Relaxed structures from a DFT study of bis(hexafluoroacetylacetonato)copper adsorbed on bare Cu(111)

They can include metastable forms and reference structures, such as a clean host or a free molecule. Learned potentials proposed many of the starting structures, and made any amorphous part.

The free adsorbate (C10CuF12H2O4, net moment 1 μB), relaxed in vdW-DF2:
29
C10CuF12H2O4
Cu 0 -0.001 -0.001
F -4.181 0.717 1.972
C -4.2 0.555 0.616
F -5.138 1.411 0.106
F -4.609 -0.72 0.345
C -2.783 0.801 0.026
O -1.907 0.004 0.496
C -2.605 1.82 -0.919
C -1.351 2.087 -1.485
C -1.22 3.231 -2.529
F -0.325 4.167 -2.096
F -0.773 2.733 -3.72
F -2.409 3.868 -2.764
O -0.245 1.497 -1.257
H -3.452 2.413 -1.217
F 0.319 -4.173 2.082
C 1.217 -3.24 2.518
F 2.405 -3.881 2.749
F 0.772 -2.746 3.712
C 1.349 -2.093 1.478
O 0.243 -1.503 1.25
C 2.604 -1.822 0.916
C 2.784 -0.798 -0.023
C 4.203 -0.544 -0.604
F 5.135 -1.42 -0.116
F 4.619 0.72 -0.295
F 4.187 -0.667 -1.964
O 1.908 0 -0.492
H 3.451 -2.416 1.214
